Relaxed point defects in CuGaOS (P21/c)

Each is one defect in a periodic cell, named by the atoms that it adds and removes. Nearby atoms may have rearranged, and its site needn't be the most stable one. Unless it was free, the lattice is the bulk crystal's, which may come from another functional.

One S vacancy (Cu16Ga16O16S15, charge -2), loosely relaxed in r2SCAN:
63
Lattice="0 10.508 0 8.5968 5.254 -5.4468 -0.1543 0 -11.7668" pbc="T T T"
S 7.145 5.323 -15.918
S 7.066 10.737 -15.714
Cu 7.925 8.755 -14.874
Cu 8.197 14.406 -14.526
Cu 8.431 6.47 -14.307
O 4.267 9.406 -13.812
O 4.477 4.162 -13.744
Ga 3.234 5.588 -13.469
Ga 3.202 10.965 -13.452
S 7.196 7.984 -12.862
S 7.406 13.214 -12.771
Ga 5.049 8.329 -12.514
Ga 5.235 13.511 -12.483
O 4.218 11.952 -12.269
O 3.901 6.816 -12.246
Cu 8.414 9.251 -11.35
Cu 0.885 2.298 -10.78
O 4.553 3.622 -10.842
O 4.415 8.885 -10.804
Ga 3.165 2.151 -10.671
Ga 3.259 7.391 -10.54
S 1.105 7.794 -10.382
S 7.269 10.653 -9.944
S 7.346 5.328 -9.803
Ga 5.218 4.76 -9.573
Ga 5.147 10.095 -9.592
O 4 6.238 -9.297
O 4.059 11.611 -9.3
Cu -0.028 6.497 -8.828
Cu 8.117 9.166 -8.502
O 4.559 4.23 -7.852
O 4.418 9.475 -7.924
Ga 3.254 10.996 -7.716
Ga 3.313 5.649 -7.616
S 1.138 10.421 -7.503
S 1.19 5.153 -7.438
S 7.329 13.08 -7.018
S 7.265 7.874 -6.877
Ga 5.13 8.328 -6.667
Ga 5.196 13.512 -6.615
O 3.951 6.852 -6.36
O 3.956 12.082 -6.38
Cu -0.059 1.315 -6.13
Cu 0.32 6.656 -5.964
Cu -0.061 9.214 -5.757
Cu 8.496 14.426 -5.523
Cu 8.252 9.293 -5.425
O 4.488 3.587 -4.94
O 4.513 8.873 -4.944
Ga 3.241 2.159 -4.715
Ga 3.349 7.399 -4.636
S 1.103 2.594 -4.524
S 1.239 7.937 -4.258
Ga 5.251 4.728 -3.681
Ga 5.142 10.071 -3.68
O 4.011 6.179 -3.414
O 3.89 11.488 -3.447
Cu 0.048 1.411 -2.863
Cu 0.17 6.39 -2.925
Cu 0.016 9.447 -2.665
S 1.262 4.979 -1.494
S 1.217 10.812 -1.204
Cu 0.201 6.565 -0.239

One S vacancy (Cu16Ga16O16S15, charge -1, atomic moments summing to 0.7 μB), loosely relaxed in r2SCAN:
63
Lattice="0 10.508 0 8.5968 5.254 -5.4468 -0.1543 0 -11.7668" pbc="T T T"
S 7.237 5.3 -15.874
S 7.173 10.642 -15.72
Cu 8.204 8.784 -14.817
Cu 8.174 14.398 -14.354
Cu 8.477 6.44 -14.285
O 4.342 9.45 -13.796
O 4.483 4.222 -13.737
Ga 3.247 5.654 -13.497
Ga 3.19 10.954 -13.494
S 7.262 7.916 -12.869
S 7.272 13.095 -12.753
Ga 5.118 8.329 -12.532
Ga 5.117 13.534 -12.441
O 3.921 6.86 -12.264
O 4.01 12.035 -12.255
Cu 0.14 6.585 -11.896
Cu 8.363 9.194 -11.326
Cu 8.4 14.4 -11.256
Cu 0.68 1.911 -11.067
O 4.361 3.645 -10.822
O 4.472 8.901 -10.831
Ga 2.971 2.164 -10.658
Ga 3.273 7.441 -10.569
S 1.132 7.909 -10.33
S 7.275 10.598 -9.89
S 7.282 5.292 -9.843
Ga 5.133 4.775 -9.593
Ga 5.115 10.156 -9.619
O 3.964 6.272 -9.317
O 3.907 11.588 -9.346
Cu 0.059 6.517 -8.834
Cu 8.183 9.169 -8.394
Cu 8.454 14.553 -8.254
O 4.492 9.545 -7.907
O 4.545 4.273 -7.848
Ga 3.26 11.003 -7.68
Ga 3.289 5.694 -7.631
S 1.186 5.094 -7.468
S 1.15 10.418 -7.409
S 7.329 13.041 -6.954
S 7.292 7.801 -6.855
Ga 5.174 8.352 -6.669
Ga 5.21 13.57 -6.623
O 3.949 6.902 -6.396
O 3.963 12.143 -6.392
Cu 0.083 1.315 -5.963
Cu 0.233 6.545 -5.975
Cu 8.262 9.277 -5.481
Cu 8.534 14.411 -5.55
O 4.566 3.618 -4.915
O 4.552 8.894 -4.944
Ga 3.302 2.197 -4.697
Ga 3.358 7.433 -4.667
S 1.168 2.677 -4.445
S 1.225 7.918 -4.349
Ga 5.294 4.784 -3.663
Ga 5.205 10.078 -3.681
O 3.954 11.499 -3.457
O 4.056 6.236 -3.432
Cu 0.059 1.327 -2.953
Cu 0.157 6.456 -2.939
S 1.276 5.069 -1.492
S 1.186 10.786 -1.255

One Cu vacancy (Cu15Ga16O16S16, charge -1), loosely relaxed in r2SCAN:
63
Lattice="0 10.508 0 8.5968 5.254 -5.4468 -0.1543 0 -11.7668" pbc="T T T"
Cu 8.383 9.117 -17.015
S 7.192 10.644 -15.754
S 7.191 5.359 -15.639
Cu 8.361 9.196 -14.34
Cu 8.357 14.533 -14.228
O 4.427 4.235 -13.77
O 4.425 9.517 -13.758
Ga 3.219 5.69 -13.528
Ga 3.188 10.955 -13.529
S 7.215 7.743 -12.967
S 7.253 13.108 -12.777
Ga 5.158 8.335 -12.522
Ga 5.124 13.571 -12.515
O 3.915 6.887 -12.291
O 3.889 12.138 -12.284
Cu 0.067 6.61 -11.832
Cu 0.04 1.23 -11.705
Cu 8.084 9.145 -11.41
Cu 8.402 14.477 -11.28
O 4.474 3.64 -10.819
O 4.472 8.889 -10.826
Ga 3.223 2.211 -10.585
Ga 3.245 7.441 -10.595
S 1.117 7.939 -10.297
S 1.118 2.551 -10.19
S 7.279 5.391 -9.879
S 7.279 10.569 -9.857
Ga 5.182 4.816 -9.573
Ga 5.153 10.083 -9.58
O 3.951 6.265 -9.345
O 3.951 11.535 -9.337
Cu 0.051 6.556 -8.804
Cu 8.401 9.182 -8.396
Cu 8.376 14.504 -8.413
O 4.507 4.256 -7.88
O 4.518 9.511 -7.887
Ga 3.282 5.708 -7.652
Ga 3.256 10.944 -7.653
S 1.174 5.157 -7.362
S 1.171 10.414 -7.353
S 7.311 13.09 -6.951
S 7.355 7.873 -6.848
Ga 5.216 8.339 -6.634
Ga 5.181 13.567 -6.636
O 3.984 6.891 -6.408
O 3.961 12.125 -6.403
Cu 0.121 1.428 -6.101
Cu 0.112 6.592 -5.943
Cu 8.233 14.41 -5.34
O 4.527 3.622 -4.941
O 4.555 8.885 -4.927
Ga 3.295 2.178 -4.707
Ga 3.332 7.439 -4.705
S 1.161 2.663 -4.476
S 1.199 7.898 -4.396
Ga 5.253 4.8 -3.702
Ga 5.246 10.075 -3.684
O 4.011 6.245 -3.464
O 4.001 11.513 -3.46
Cu 0.135 1.329 -2.918
Cu 0.155 6.511 -2.918
S 1.263 5.125 -1.453
S 1.227 10.414 -1.473

One Ga vacancy (Cu16Ga15O16S16, charge -3), loosely relaxed in r2SCAN:
63
Lattice="0 10.508 0 8.5968 5.254 -5.4468 -0.1543 0 -11.7668" pbc="T T T"
Cu 8.239 14.445 -16.995
S 7.143 10.586 -15.759
S 7.18 5.348 -15.572
Cu 8.241 9.164 -14.299
O 4.317 9.451 -13.943
O 4.402 4.284 -13.792
Ga 3.176 10.942 -13.551
Ga 3.256 5.772 -13.419
S 7.176 7.824 -12.807
S 7.206 13.063 -12.768
Ga 5.047 8.379 -12.605
Ga 5.083 13.585 -12.565
O 3.849 12.153 -12.332
O 3.913 6.924 -12.14
Cu -0.025 1.235 -11.706
Cu 0.082 6.621 -11.706
Cu 8.384 14.74 -11.527
Cu 8.518 11.738 -11.326
Cu 8.213 8.951 -11.164
O 4.358 9.173 -11.035
O 4.392 3.72 -10.925
Ga 3.294 2.171 -10.559
S 1.132 2.664 -10.336
Ga 3.435 7.693 -10.263
S 1.183 7.939 -10.202
S 7.221 5.36 -9.93
S 7.233 10.468 -9.751
Ga 5.136 4.763 -9.589
Ga 4.998 10.174 -9.546
O 3.895 6.173 -9.302
O 4.191 11.758 -9.333
Cu 0.066 6.546 -8.782
Cu -0.11 9.335 -8.671
Cu 0.531 1.382 -8.599
O 4.356 8.788 -8.474
Cu 8.378 14.503 -8.518
Cu 8.316 9.216 -8.17
O 4.473 4.133 -7.916
Ga 3.246 5.562 -7.62
S 1.106 5.102 -7.339
S 1.472 10.348 -7.333
Ga 5.006 8.246 -6.863
S 7.396 13.222 -6.884
S 7.207 7.765 -6.835
Ga 5.192 13.427 -6.677
O 3.934 6.733 -6.354
O 4.269 11.934 -6.215
Cu 0.886 1.401 -5.953
Cu 8.35 9.13 -5.403
O 4.456 8.901 -5.116
O 4.473 3.752 -5.021
Ga 3.354 2.157 -4.811
Ga 3.288 7.443 -4.705
S 1.142 7.868 -4.481
S 1.258 2.804 -4.293
Ga 5.123 10.119 -3.884
Ga 5.184 4.859 -3.743
O 4.027 6.363 -3.382
O 3.987 11.573 -3.437
Cu 0.025 1.347 -3.003
Cu 0.046 6.561 -2.926
S 1.193 10.459 -1.51
S 1.268 5.232 -1.427

One Ga vacancy (Cu16Ga15O16S16, charge -2, atomic moments summing to 0.9 μB), loosely relaxed in r2SCAN:
63
Lattice="0 10.508 0 8.5968 5.254 -5.4468 -0.1543 0 -11.7668" pbc="T T T"
Cu 8.319 14.438 -17.074
S 7.16 10.59 -15.767
S 7.198 5.28 -15.618
Cu 8.224 9.193 -14.29
Cu 8.437 14.552 -14.066
O 4.34 9.453 -13.96
O 4.423 4.3 -13.785
Ga 3.205 10.929 -13.53
Ga 3.269 5.779 -13.413
S 7.184 7.829 -12.806
S 7.213 13.053 -12.767
Ga 5.048 8.386 -12.615
Ga 5.077 13.587 -12.558
O 3.864 12.149 -12.31
O 3.921 6.935 -12.142
Cu -0.058 1.279 -11.723
Cu 0.077 6.623 -11.697
Cu 8.493 14.586 -11.447
Cu 8.518 11.727 -11.281
Cu 8.244 9.007 -11.206
O 4.376 9.189 -11.043
O 4.399 3.719 -10.915
Ga 3.301 2.174 -10.541
S 1.127 2.641 -10.301
Ga 3.456 7.705 -10.26
S 1.199 7.952 -10.204
S 7.248 5.324 -9.916
S 7.241 10.46 -9.756
Ga 5.139 4.771 -9.587
Ga 4.995 10.188 -9.546
O 3.899 6.176 -9.304
O 4.194 11.771 -9.301
Cu 0.082 6.545 -8.808
Cu 0.245 1.302 -8.683
O 4.38 8.785 -8.484
Cu 8.376 14.488 -8.451
Cu 8.353 9.209 -8.198
O 4.482 4.135 -7.91
Ga 3.256 5.566 -7.618
S 1.395 10.388 -7.367
S 1.108 5.129 -7.331
Ga 5.025 8.249 -6.869
S 7.377 13.178 -6.879
S 7.238 7.795 -6.838
Ga 5.161 13.399 -6.683
O 3.945 6.747 -6.361
O 4.251 11.908 -6.167
Cu 0.682 1.379 -5.966
Cu 8.435 9.169 -5.421
O 4.473 8.917 -5.131
O 4.463 3.758 -5.026
Ga 3.35 2.178 -4.775
Ga 3.318 7.463 -4.713
S 1.157 7.902 -4.477
S 1.236 2.756 -4.319
Ga 5.126 10.162 -3.914
Ga 5.171 4.865 -3.748
O 4.025 6.365 -3.39
O 4.004 11.604 -3.403
Cu 0.02 1.323 -2.972
Cu 0.021 6.575 -2.964
S 1.262 5.273 -1.459
S 1.213 10.463 -1.492

One interstitial O atom (Cu16Ga16O17S16, charge -2), loosely relaxed in r2SCAN:
65
Lattice="0 10.508 0 8.5968 5.254 -5.4468 -0.1543 0 -11.7668" pbc="T T T"
S 7.278 10.62 -15.781
S 7.204 5.301 -15.732
Cu 8.345 9.253 -14.266
Cu 8.16 14.463 -14.155
O 4.333 3.883 -14.044
O 4.598 9.76 -13.679
Ga 3.227 11.092 -13.599
Ga 3.511 5.547 -13.283
S 7.232 7.843 -12.831
S 7.179 13.013 -12.727
O 3.565 7.312 -12.529
Ga 5.101 8.388 -12.543
Ga 5.061 3.222 -12.38
O 3.768 12.27 -12.306
Cu 0.197 1.29 -11.758
O 4.605 4.987 -11.808
Cu 0.306 6.618 -11.792
Cu -0.127 3.921 -11.681
Cu 8.278 9.175 -11.285
Cu 8.139 14.375 -11.189
Ga 3.213 7.478 -10.672
O 4.649 8.741 -10.729
Ga 3.327 12.51 -10.481
O 4.892 13.479 -10.339
S 1.208 2.614 -10.184
S 1.127 8.066 -10.249
Ga 5.009 4.797 -9.898
S 7.213 5.351 -9.778
S 7.331 10.556 -9.743
Ga 5.239 9.931 -9.455
O 3.814 6.255 -9.418
O 3.744 11.09 -9.383
Cu 0.075 6.613 -8.813
Cu 0.112 1.225 -8.739
Cu 8.341 14.446 -8.377
Cu 8.54 9.205 -8.305
O 4.53 4.333 -7.977
Ga 3.329 5.725 -7.666
O 4.607 9.433 -7.72
Ga 3.251 10.782 -7.593
S 1.194 5.223 -7.342
S 1.135 10.333 -7.232
S 7.322 13.017 -6.927
S 7.428 7.807 -6.823
Ga 5.183 13.592 -6.819
Ga 5.301 8.234 -6.498
O 3.939 12.145 -6.532
O 4.023 6.833 -6.326
Cu -0.033 1.284 -5.866
Cu 0.149 6.629 -5.879
Cu 8.349 14.377 -5.43
O 4.542 3.658 -5.122
Ga 3.344 2.226 -4.804
O 4.661 8.787 -4.796
Ga 3.408 7.345 -4.567
S 1.214 2.675 -4.457
S 1.278 7.912 -4.366
Ga 5.237 4.695 -3.753
Ga 5.32 10.116 -3.679
O 4.005 11.496 -3.592
O 4.152 6.198 -3.339
Cu 0.167 1.288 -2.938
Cu 0.321 6.545 -2.841
S 1.31 10.404 -1.511
S 1.422 5.135 -1.414

One interstitial S atom (Cu16Ga16O16S17, charge -2), loosely relaxed in r2SCAN:
65
Lattice="0 10.508 0 8.5968 5.254 -5.4468 -0.1543 0 -11.7668" pbc="T T T"
S 7.28 10.657 -15.807
S 7.185 5.287 -15.731
Cu 8.399 9.326 -14.3
Cu 8.147 14.431 -14.18
O 4.403 3.941 -14.088
O 4.583 9.724 -13.681
Ga 3.231 11.076 -13.591
Ga 3.489 5.455 -13.296
S 7.292 7.846 -12.932
S 7.211 13.003 -12.69
Ga 5.177 8.356 -12.578
O 3.762 7.126 -12.505
Ga 5.091 13.651 -12.537
O 3.817 12.246 -12.278
Cu 0.313 6.633 -11.82
Cu 0.191 1.261 -11.703
Cu -0.107 3.909 -11.654
O 4.37 4.613 -11.62
Cu 8.344 9.109 -11.358
Cu 8.195 14.344 -11.102
O 4.71 8.705 -10.792
Ga 3.248 7.493 -10.711
Ga 3.296 12.389 -10.453
S 1.158 8.091 -10.315
S 1.211 2.6 -10.16
Ga 4.996 4.821 -9.802
S 7.202 5.447 -9.838
S 7.368 10.389 -9.758
S 5.289 13.018 -9.649
Ga 5.197 9.963 -9.525
O 3.458 10.764 -9.54
O 3.81 6.322 -9.413
Cu 0.091 6.663 -8.878
Cu 0.148 1.156 -8.75
Cu 8.223 14.544 -8.355
Cu 8.55 9.128 -8.255
O 4.579 4.576 -7.845
Ga 3.289 5.867 -7.655
O 4.686 9.521 -7.731
Ga 3.204 10.716 -7.673
S 1.165 5.326 -7.341
S 1.111 10.245 -7.216
Ga 5.118 13.53 -7.032
S 7.32 13.058 -6.902
S 7.42 7.773 -6.769
O 3.847 12.129 -6.638
Ga 5.308 8.309 -6.486
O 3.939 7.006 -6.347
Cu 0.026 1.284 -5.916
Cu 0.132 6.568 -5.714
Cu 8.344 14.396 -5.431
O 4.581 3.571 -5.202
Ga 3.363 2.183 -4.872
O 4.664 8.832 -4.772
Ga 3.372 7.417 -4.567
S 1.245 2.671 -4.479
S 1.244 7.936 -4.264
Ga 5.194 4.713 -3.893
Ga 5.336 10.143 -3.657
O 4.027 11.524 -3.571
O 4.061 6.157 -3.418
Cu 0.15 1.301 -2.963
Cu 0.131 6.516 -2.83
S 1.3 10.446 -1.517
S 1.396 5.123 -1.428

One interstitial Cu atom (Cu17Ga16O16S16, charge +1), loosely relaxed in r2SCAN:
65
Lattice="0 10.508 0 8.5968 5.254 -5.4468 -0.1543 0 -11.7668" pbc="T T T"
S 7.161 5.4 -15.736
S 7.155 10.659 -15.695
Cu 8.144 9.209 -14.295
O 4.301 4.232 -13.824
O 4.357 9.489 -13.785
Ga 3.162 5.727 -13.553
Ga 3.122 10.923 -13.532
S 7.115 13.276 -12.993
S 7.198 7.915 -12.729
Ga 4.955 13.579 -12.559
Ga 5.044 8.327 -12.528
O 3.868 6.857 -12.271
O 3.807 12.101 -12.27
Cu -0.016 1.375 -11.829
Cu -0.033 6.562 -11.816
Cu 7.151 11.737 -11.523
Cu 8.304 9.283 -11.224
Cu 8.327 14.142 -11.248
O 4.38 3.635 -10.847
O 4.379 8.9 -10.836
Ga 3.161 2.186 -10.572
Ga 3.22 7.409 -10.572
S 1.048 2.689 -10.269
S 1.077 7.763 -10.239
S 7.266 5.256 -9.933
S 7.167 10.576 -9.708
Ga 5.143 4.787 -9.621
Ga 5.021 10.056 -9.562
O 3.976 6.267 -9.334
O 3.852 11.528 -9.313
Cu 0.001 9.327 -9.005
Cu -0.033 1.355 -8.741
Cu 0.004 6.491 -8.596
Cu 8.19 14.516 -8.301
O 4.531 4.221 -7.912
O 4.405 9.489 -7.875
Ga 3.374 5.696 -7.636
Ga 3.216 10.958 -7.607
S 1.267 5.054 -7.358
S 1.11 10.407 -7.315
S 7.329 7.9 -6.974
S 7.286 13.064 -6.863
Ga 5.216 8.364 -6.652
Ga 5.163 13.56 -6.632
O 4.064 6.868 -6.389
O 3.93 12.131 -6.374
Cu -0.005 1.339 -5.949
Cu 0.995 6.554 -5.802
Cu 8.299 9.179 -5.345
Cu 8.362 14.409 -5.319
O 4.503 3.662 -4.955
O 4.551 8.932 -4.965
Ga 3.298 2.214 -4.679
Ga 3.384 7.461 -4.71
S 1.147 2.603 -4.442
S 1.282 8.078 -4.275
Ga 5.214 4.827 -3.701
Ga 5.194 10.101 -3.685
O 4.038 6.31 -3.437
O 3.967 11.539 -3.428
Cu 0.03 3.934 -2.955
Cu 0.074 1.244 -2.928
Cu 0.148 6.61 -2.942
S 1.218 5.192 -1.469
S 1.174 10.386 -1.427

One interstitial Ga atom (Cu16Ga17O16S16, charge +1), loosely relaxed in r2SCAN:
65
Lattice="0 10.508 0 8.5968 5.254 -5.4468 -0.1543 0 -11.7668" pbc="T T T"
S 7.191 10.589 -15.775
S 7.17 5.378 -15.716
Cu 8.266 9.215 -14.3
Cu 8.27 14.472 -14.265
O 4.42 9.512 -13.769
O 4.416 4.247 -13.742
Ga 3.215 5.705 -13.479
Ga 3.194 10.955 -13.522
S 7.237 13.03 -12.853
S 7.24 7.881 -12.764
Ga 5.103 8.347 -12.512
Ga 5.128 13.567 -12.517
O 3.899 12.124 -12.271
O 3.899 6.893 -12.244
Cu 0.056 6.681 -11.844
Cu 8.278 14.386 -11.321
Cu 8.286 9.194 -11.238
O 4.483 3.614 -10.799
O 4.465 8.924 -10.819
Ga 3.286 2.14 -10.568
Ga 1.737 4.955 -10.518
Ga 3.28 7.463 -10.526
S 1.067 2.452 -10.354
S 1.13 8.051 -10.31
S 7.289 5.337 -9.907
S 7.258 10.642 -9.847
Ga 5.186 4.827 -9.562
Ga 5.159 10.064 -9.544
O 3.943 11.514 -9.292
O 4.09 6.384 -9.23
Cu 0.184 6.542 -8.872
Cu -0.047 1.274 -8.72
Cu 8.388 14.448 -8.455
Cu 8.326 9.211 -8.408
O 4.5 4.234 -7.889
O 4.485 9.491 -7.863
Ga 3.336 5.714 -7.606
Ga 3.275 10.941 -7.605
S 1.204 5.134 -7.37
S 1.163 10.418 -7.323
S 7.258 7.768 -7.022
S 7.312 13.111 -6.935
Ga 5.166 8.316 -6.617
Ga 5.185 13.576 -6.626
O 3.977 12.126 -6.37
O 3.978 6.86 -6.324
Cu 0.127 6.575 -5.983
Cu 0.173 1.369 -5.903
Cu 8.188 9.116 -5.47
Cu 8.289 14.466 -5.411
O 4.538 3.655 -4.936
O 4.533 8.901 -4.921
Ga 3.323 2.206 -4.683
Ga 3.317 7.454 -4.646
S 1.212 2.73 -4.395
S 1.181 7.897 -4.443
Ga 5.209 4.824 -3.674
Ga 5.216 10.086 -3.689
O 4.007 6.278 -3.401
O 4.026 11.544 -3.434
Cu 0.189 1.252 -3.002
Cu 0.097 6.558 -2.941
S 1.218 5.168 -1.49
S 1.246 10.375 -1.516
Cu 0.07 1.284 -0.18

O in place of one Cu atom (Cu15Ga16O17S16, charge -1), loosely relaxed in r2SCAN:
64
Lattice="0 10.508 0 8.5968 5.254 -5.4468 -0.1543 0 -11.7668" pbc="T T T"
Cu 8.189 14.428 -16.91
S 7.018 5.585 -15.92
S 7.199 10.709 -15.816
Cu 8.404 9.295 -14.447
Cu 7.628 14.987 -14.151
O 4.361 4.246 -13.809
O 4.382 9.565 -13.844
Ga 3.186 11.025 -13.599
Ga 3.177 5.722 -13.549
S 7.163 8.005 -13.029
S 7.262 13.251 -12.803
Ga 5.071 8.397 -12.585
Ga 5.098 13.606 -12.556
O 3.857 6.939 -12.331
O 3.893 12.153 -12.308
Cu 0.202 1.275 -11.781
Cu 0.214 6.65 -11.787
Cu 8.057 6.558 -11.617
Cu -0.127 3.827 -11.488
Cu 8.199 9.127 -11.332
Cu 8.287 14.153 -10.976
O 4.457 3.661 -10.853
O 4.452 8.933 -10.873
Ga 3.24 2.204 -10.588
Ga 3.2 7.496 -10.632
S 1.113 7.985 -10.193
S 1.14 2.452 -10.107
S 7.28 5.38 -9.869
S 7.33 10.65 -9.881
Ga 5.153 4.863 -9.633
Ga 5.227 10.076 -9.646
O 3.939 6.315 -9.401
O 3.999 11.51 -9.369
Cu -0.024 6.594 -8.726
Cu 8.503 9.147 -8.544
Cu 8.478 14.498 -8.459
O 4.537 4.319 -7.925
O 4.744 9.525 -7.911
Ga 3.3 5.761 -7.696
Ga 3.421 10.887 -7.664
O 0.411 10.779 -7.627
S 1.219 5.119 -7.422
S 1.614 9.813 -7.05
S 7.462 7.932 -6.863
S 7.364 13.247 -6.888
Ga 5.206 13.635 -6.67
Ga 5.313 8.315 -6.64
O 4.011 12.179 -6.475
O 4.007 6.925 -6.438
Cu 0.21 6.468 -5.974
O 4.459 3.67 -5.003
O 4.582 8.908 -4.97
Ga 3.259 2.194 -4.804
Ga 3.343 7.483 -4.734
S 1.099 2.497 -4.6
S 1.197 7.683 -4.264
Ga 5.183 4.819 -3.743
Ga 5.249 10.134 -3.744
O 3.966 6.276 -3.474
O 4.012 11.584 -3.522
Cu 0.181 1.309 -2.856
Cu -0.004 6.433 -2.679
S 1.285 10.366 -1.484
S 1.274 5.063 -1.381

O in place of one Cu atom (Cu15Ga16O17S16, charge -3), loosely relaxed in r2SCAN:
64
Lattice="0 10.508 0 8.5968 5.254 -5.4468 -0.1543 0 -11.7668" pbc="T T T"
Cu 8.311 9.134 -16.991
S 7.08 10.789 -15.923
S 7.289 5.111 -15.693
Cu 7.453 9.161 -14.456
O 4.054 9.494 -13.871
O 4.485 4.303 -13.81
Ga 3.285 5.782 -13.56
Ga 3.074 11.063 -13.578
Cu 8.184 15.035 -13.569
S 7.405 7.496 -13.029
S 7.258 13.112 -12.813
Ga 5.188 8.61 -12.559
Ga 5.138 13.616 -12.545
O 3.936 6.966 -12.327
O 3.858 12.202 -12.322
Cu 0.398 6.451 -11.885
Cu 7.45 9.289 -11.776
Cu 0.016 1.297 -11.471
Cu 8.336 14.307 -11.104
O 4.478 3.68 -10.851
O 4.231 9.064 -10.825
Ga 3.203 7.504 -10.686
Ga 3.186 2.263 -10.617
S 1.068 7.872 -10.309
S 1.134 2.745 -10.142
S 7.247 5.442 -9.966
S 7.295 10.48 -9.918
Ga 5.126 10.146 -9.655
Ga 5.152 4.904 -9.628
O 3.944 6.365 -9.396
O 3.925 11.598 -9.342
Cu 0.03 6.323 -8.93
Cu 8.33 8.98 -8.513
Cu 8.325 14.618 -8.424
O 4.517 4.373 -7.92
O 4.795 9.677 -7.867
O 0.051 1.178 -7.657
Ga 3.27 5.833 -7.695
Ga 3.35 10.937 -7.634
S 1.208 5.213 -7.373
S 7.285 13.076 -7.116
S 1.83 9.523 -6.974
S 7.377 7.825 -6.818
Ga 5.198 13.662 -6.709
Ga 5.278 8.406 -6.627
O 3.983 12.232 -6.468
O 4.04 6.95 -6.426
Cu 1.003 0.825 -5.878
Cu 0.138 6.52 -5.888
Cu 8.285 14.142 -5.421
O 4.557 3.705 -5.003
O 4.563 8.938 -4.946
Ga 3.337 2.249 -4.75
Ga 3.306 7.525 -4.758
S 1.19 2.694 -4.693
S 1.167 7.775 -4.2
Ga 5.291 4.874 -3.753
Ga 5.177 10.072 -3.611
O 4.027 6.291 -3.537
O 4.029 11.643 -3.456
Cu 0.374 1.275 -3.185
Cu 0.124 6.242 -2.866
S 1.381 4.957 -1.529
S 1.115 10.603 -1.419

O in place of one Ga atom (Cu16Ga15O17S16, charge -1), loosely relaxed in r2SCAN:
64
Lattice="0 10.508 0 8.5968 5.254 -5.4468 -0.1543 0 -11.7668" pbc="T T T"
S 7.172 5.206 -15.785
S 7.174 10.673 -15.74
Cu 8.397 9.248 -14.387
Cu 8.418 6.513 -14.318
O 4.348 9.389 -14.026
O 4.429 4.284 -13.806
Ga 3.339 10.85 -13.546
Ga 3.306 5.782 -13.384
S 7.196 7.929 -12.885
Ga 4.998 8.364 -12.675
S 7.293 13.237 -12.74
Ga 5.094 13.579 -12.572
O 3.954 12.1 -12.304
O 4.013 6.868 -12.084
Cu -0.019 6.588 -11.726
Cu -0.137 3.978 -11.582
Cu 0.051 9.166 -11.646
Cu 8.208 6.544 -11.36
Cu 8.408 9.153 -11.314
Cu 8.439 11.789 -11.319
Cu 8.446 14.555 -11.171
O 4.426 9.167 -11.065
O 4.405 3.688 -10.916
Ga 3.349 12.619 -10.549
S 1.159 2.546 -10.266
Ga 3.574 7.698 -10.164
S 1.289 7.878 -10.202
S 7.304 10.476 -9.787
S 7.202 5.314 -9.66
Ga 5.067 10.173 -9.595
Ga 5.091 4.683 -9.534
O 4.256 11.74 -9.292
O 3.894 6.097 -9.234
Cu -0.011 6.605 -8.783
Cu 0.004 9.238 -8.845
O 4.455 8.712 -8.569
O 4.474 4.032 -7.84
Ga 3.304 5.518 -7.515
S 1.121 5.186 -7.345
S 0.939 10.549 -7.266
O 2.42 10.706 -7.021
Ga 5.08 8.219 -6.917
S 7.494 13.22 -6.881
S 7.331 8.015 -6.831
Ga 5.3 13.42 -6.572
O 4.027 6.742 -6.316
O 4.596 11.839 -5.851
O 4.54 8.991 -5.236
O 4.389 3.788 -5.057
Ga 3.299 2.221 -4.746
Ga 3.439 7.568 -4.669
S 1.124 2.528 -4.496
S 1.23 7.874 -4.473
Ga 5.119 10.573 -4.434
Ga 5.144 4.875 -3.76
O 4.067 6.394 -3.367
O 3.99 11.681 -3.375
Cu 0.106 9.245 -2.979
Cu 0.026 3.962 -2.906
Cu 0.009 6.556 -2.946
Cu 0.028 1.387 -2.756
S 1.311 5.257 -1.452
S 1.31 10.501 -1.441
Cu 0.019 1.337 -0.017

O in place of one Ga atom (Cu16Ga15O17S16, charge -3), loosely relaxed in r2SCAN:
64
Lattice="0 10.508 0 8.5968 5.254 -5.4468 -0.1543 0 -11.7668" pbc="T T T"
S 7.122 10.803 -15.77
S 7.251 5.346 -15.606
Cu 8.276 9.299 -14.411
O 4.211 9.314 -13.986
O 4.41 4.278 -13.785
Ga 3.254 10.805 -13.554
Ga 3.264 5.776 -13.407
S 7.179 7.897 -12.94
S 7.231 13.213 -12.805
Ga 5.017 8.363 -12.667
Ga 5.073 13.541 -12.574
O 3.87 12.093 -12.337
O 4.012 6.835 -12.088
Cu -0.152 9.235 -11.568
Cu 8.504 11.885 -11.396
Cu 7.996 9.194 -11.284
Cu 8.216 14.68 -11.288
O 4.349 9.162 -11.095
O 4.437 3.613 -10.872
Ga 3.268 2.123 -10.61
S 1.117 2.639 -10.313
Ga 3.524 7.63 -10.262
S 1.253 7.777 -10.337
S 7.124 5.435 -9.801
S 7.178 10.649 -9.777
Ga 4.964 10.153 -9.62
Ga 5.083 4.674 -9.502
O 3.824 6.057 -9.269
O 3.929 11.602 -9.292
Cu 0.353 9.38 -9.011
Cu 0.082 6.674 -8.707
Cu 1.259 1.25 -8.616
O 4.45 8.649 -8.64
Cu 8.439 9.24 -8.468
O 4.436 4.049 -7.803
Ga 3.24 5.544 -7.537
S 1.079 5.141 -7.32
S 1.3 10.19 -7.142
S 7.225 7.998 -6.91
Ga 4.938 8.273 -6.921
S 7.453 13.321 -6.928
O 2.683 9.749 -6.584
Ga 5.294 13.486 -6.518
Cu 0.262 1.496 -6.282
O 3.945 6.763 -6.316
O 4.474 11.913 -5.882
Cu 8.53 6.638 -5.469
Cu 8.229 9.198 -5.264
O 4.67 8.907 -5.129
O 4.468 3.82 -4.966
Ga 3.313 2.319 -4.641
Ga 3.391 7.596 -4.642
S 1.133 2.639 -4.502
Ga 5.082 10.613 -4.531
S 1.186 7.815 -4.415
Ga 5.246 4.934 -3.686
O 4.065 6.4 -3.352
O 3.974 11.638 -3.373
Cu 0.034 9.362 -3.167
Cu -0.01 1.409 -2.867
Cu 0.159 6.524 -2.822
S 1.209 10.534 -1.477
S 1.32 5.096 -1.437
Cu 0.079 6.568 -0.14
